Relaxed structures: Fm-3m Pb(100) on Pm-3m SrTiO3(100)

5 cells of Pb(100) on 4 of SrTiO3(100), with [031] along [010]; the film is strained by −0.5% and −0.5% in the plane and +1.1% along its normal. The learned potential PET-MAD placed the film on the substrate, for up to three pairs of terminations. DFT then relaxed up to 6 Å on each side of the interface, with the rest of the substrate held and the rest of the film rigid, and the same atoms of each slab alone.

The interface (O60Pb25Sr20Ti20), relaxed in r2SCAN+rVV10:
125
Lattice="7.804 0 0 0 7.804 0 0 0 44.8" pbc="T T F"
O 1.948 1.948 7.278
O 5.85 1.948 7.278
O 1.948 5.85 7.278
O 5.85 5.85 7.278
Sr 0.004 0.002 7.487
Sr 3.906 0.002 7.487
Sr 0.004 3.904 7.487
Sr 3.906 3.904 7.487
O 3.901 1.949 9.224
O 7.803 1.949 9.224
Ti 1.952 1.952 9.179
Ti 5.854 1.952 9.179
O 1.95 3.9 9.223
O 5.852 3.9 9.223
Ti 1.952 5.854 9.179
O 3.901 5.851 9.224
Ti 5.854 5.854 9.179
O 7.803 5.851 9.224
O 1.95 7.802 9.223
O 5.852 7.802 9.223
Sr 0.002 0.001 11.232
Sr 3.904 0.001 11.232
O 1.95 1.949 11.19
O 5.852 1.949 11.19
Sr 0.002 3.903 11.232
Sr 3.904 3.903 11.232
O 1.95 5.851 11.19
O 5.852 5.851 11.19
O 1.951 0 13.125
O 5.853 0 13.125
O 0 1.951 13.125
Ti 1.951 1.951 13.125
O 3.902 1.951 13.125
Ti 5.853 1.951 13.125
O 1.951 3.902 13.125
O 5.853 3.902 13.125
O 0 5.853 13.125
Ti 1.951 5.853 13.125
O 3.902 5.853 13.125
Ti 5.853 5.853 13.125
Sr 0 0 15.076
Sr 3.902 0 15.076
O 1.951 1.951 15.076
O 5.853 1.951 15.076
Sr 0 3.902 15.076
Sr 3.902 3.902 15.076
O 1.951 5.853 15.076
O 5.853 5.853 15.076
O 1.951 0 17.027
O 5.853 0 17.027
O 0 1.951 17.027
Ti 1.951 1.951 17.027
O 3.902 1.951 17.027
Ti 5.853 1.951 17.027
O 1.951 3.902 17.027
O 5.853 3.902 17.027
O 0 5.853 17.027
Ti 1.951 5.853 17.027
O 3.902 5.853 17.027
Ti 5.853 5.853 17.027
Sr 0 0 18.978
Sr 3.902 0 18.978
O 1.951 1.951 18.978
O 5.853 1.951 18.978
Sr 0 3.902 18.978
Sr 3.902 3.902 18.978
O 1.951 5.853 18.978
O 5.853 5.853 18.978
O 1.901 0.01 20.917
O 5.903 0.005 20.945
Ti 1.936 1.932 20.913
Ti 5.849 1.946 20.902
O 0.002 2.007 20.897
O 2.002 3.912 20.927
O 5.801 3.906 20.91
Ti 1.968 5.831 20.914
Ti 5.861 5.84 20.903
O 3.9 5.912 20.894
O 3.909 1.908 20.952
O 7.797 5.81 20.955
O 1.91 1.962 22.873
O 5.921 1.991 22.882
Sr 3.896 3.887 22.941
O 5.777 5.823 22.882
O 1.996 5.887 22.872
Sr 0.023 7.795 22.927
Sr 3.883 7.782 22.921
Sr 0.014 3.885 22.967
O 3.923 1.948 24.732
Ti 5.766 1.949 24.724
Ti 5.936 5.909 24.724
O 7.78 5.872 24.723
O 1.958 0.029 24.791
O 5.85 0.006 24.796
Ti 1.895 1.854 24.756
O 1.962 3.933 24.759
Ti 2.033 5.766 24.756
O 0.016 1.94 24.866
O 5.844 3.904 24.864
O 3.887 5.892 24.879
Pb 7.516 1.157 27.42
Pb 5.707 4.043 27.374
Pb 3.961 7.111 27.436
Pb 0.803 5.756 27.735
Pb 2.687 2.722 27.758
Pb 1.79 0.313 30.035
Pb 4.935 1.776 29.968
Pb 0.222 3.447 29.971
Pb 3.293 4.992 30.013
Pb 6.36 6.606 29.973
Pb 7.213 1.091 32.357
Pb 2.53 2.652 32.357
Pb 5.652 4.213 32.357
Pb 0.97 5.774 32.357
Pb 4.091 7.335 32.357
Pb 1.75 0.308 34.944
Pb 4.872 1.869 34.944
Pb 0.189 3.43 34.944
Pb 3.311 4.99 34.944
Pb 6.433 6.551 34.944
Pb 7.213 1.088 37.339
Pb 2.531 2.649 37.339
Pb 5.652 4.21 37.339
Pb 0.97 5.771 37.339
Pb 4.092 7.332 37.339

The strained slab of Fm-3m Pb(100) alone (Pb25), relaxed in r2SCAN+rVV10:
25
Lattice="7.804 0 0 0 7.804 0 0 0 23.04" pbc="T T F"
Pb 7.239 1.093 6.795
Pb 2.554 2.651 6.795
Pb 5.676 4.21 6.796
Pb 0.99 5.777 6.796
Pb 4.112 7.337 6.796
Pb 1.772 0.311 9.084
Pb 4.896 1.87 9.082
Pb 0.215 3.432 9.082
Pb 3.333 4.991 9.08
Pb 6.454 6.554 9.081
Pb 7.237 1.091 11.511
Pb 2.554 2.651 11.511
Pb 5.676 4.212 11.511
Pb 0.994 5.773 11.511
Pb 4.115 7.334 11.511
Pb 1.774 0.307 14.098
Pb 4.896 1.868 14.098
Pb 0.213 3.429 14.098
Pb 3.335 4.989 14.098
Pb 6.456 6.55 14.098
Pb 7.237 1.087 16.493
Pb 2.555 2.648 16.493
Pb 5.676 4.209 16.493
Pb 0.994 5.77 16.493
Pb 4.116 7.33 16.493

The interface (O60Pb25Sr20Ti20), relaxed in r2SCAN+rVV10:
125
Lattice="7.804 0 0 0 7.804 0 0 0 44.8" pbc="T T F"
O 1.989 0.035 7.154
O 5.891 0.035 7.154
Ti 1.89 1.905 7.248
Ti 5.792 1.905 7.248
O 0.046 1.979 7.16
O 3.948 1.979 7.16
O 1.989 3.937 7.154
O 5.891 3.937 7.154
Ti 1.89 5.806 7.248
Ti 5.792 5.806 7.248
O 0.046 5.881 7.16
O 3.948 5.881 7.16
Sr 3.867 3.886 8.988
Sr 7.769 3.886 8.988
Sr 3.867 7.787 8.988
Sr 7.769 7.787 8.988
O 1.97 1.957 9.089
O 5.872 1.957 9.089
O 1.97 5.859 9.089
O 5.872 5.859 9.089
O 1.979 0.001 11.04
O 5.881 0.001 11.04
O 0.022 1.952 11.039
O 3.924 1.952 11.039
O 1.979 3.902 11.04
O 5.881 3.902 11.04
O 0.022 5.854 11.039
O 3.924 5.854 11.039
Ti 1.908 1.948 11.056
Ti 5.81 1.948 11.056
Ti 1.908 5.85 11.056
Ti 5.81 5.85 11.056
Sr 0 0 12.978
Sr 3.902 0 12.978
O 1.951 1.951 12.978
O 5.853 1.951 12.978
Sr 0 3.902 12.978
Sr 3.902 3.902 12.978
O 1.951 5.853 12.978
O 5.853 5.853 12.978
O 1.951 0 14.929
O 5.853 0 14.929
O 0 1.951 14.929
Ti 1.951 1.951 14.929
O 3.902 1.951 14.929
Ti 5.853 1.951 14.929
O 1.951 3.902 14.929
O 5.853 3.902 14.929
O 0 5.853 14.929
Ti 1.951 5.853 14.929
O 3.902 5.853 14.929
Ti 5.853 5.853 14.929
Sr 0 0 16.88
Sr 3.902 0 16.88
O 1.951 1.951 16.88
O 5.853 1.951 16.88
Sr 0 3.902 16.88
Sr 3.902 3.902 16.88
O 1.951 5.853 16.88
O 5.853 5.853 16.88
O 1.951 0 18.831
O 5.853 0 18.831
O 0 1.951 18.831
Ti 1.951 1.951 18.831
O 3.902 1.951 18.831
Ti 5.853 1.951 18.831
O 1.951 3.902 18.831
O 5.853 3.902 18.831
O 0 5.853 18.831
Ti 1.951 5.853 18.831
O 3.902 5.853 18.831
Ti 5.853 5.853 18.831
Sr 7.785 0.002 20.743
Sr 3.922 3.905 20.743
Sr 7.784 3.902 20.743
Sr 3.921 7.802 20.743
O 1.948 1.944 20.795
O 5.861 1.948 20.756
O 1.954 5.858 20.795
O 5.845 5.854 20.756
O 5.847 -0.001 22.704
O 0.015 1.944 22.746
Ti 1.957 1.958 22.75
O 3.894 1.958 22.721
O 5.859 3.902 22.694
O 3.886 5.848 22.747
O 0.007 5.859 22.721
O 1.957 -0.001 22.785
Ti 5.851 1.951 22.776
O 1.944 3.901 22.758
Ti 1.944 5.853 22.754
Ti 5.856 5.856 22.777
Sr 3.93 0.007 24.517
Sr 3.944 3.933 24.509
Sr 7.758 3.876 24.517
Sr 7.776 7.801 24.517
O 5.847 1.956 24.633
O 5.862 5.843 24.636
O 1.984 1.968 24.747
O 1.915 5.831 24.749
Pb 2.328 2.222 27.148
Pb 1.528 5.65 27.177
Pb 5.741 3.93 27.881
Pb 7.354 0.845 27.969
Pb 4.142 7.255 28.003
Pb 6.556 6.292 30.031
Pb 4.976 1.7 30.131
Pb 0.378 3.303 30.057
Pb 3.397 4.711 30.064
Pb 1.835 0.12 30.158
Pb 7.33 0.892 32.434
Pb 2.648 2.453 32.434
Pb 5.769 4.014 32.434
Pb 1.087 5.574 32.434
Pb 4.208 7.135 32.434
Pb 1.867 0.109 35.022
Pb 4.989 1.669 35.022
Pb 0.306 3.23 35.022
Pb 3.428 4.791 35.022
Pb 6.55 6.352 35.022
Pb 7.33 0.889 37.416
Pb 2.648 2.45 37.416
Pb 5.77 4.011 37.416
Pb 1.087 5.571 37.416
Pb 4.209 7.132 37.416
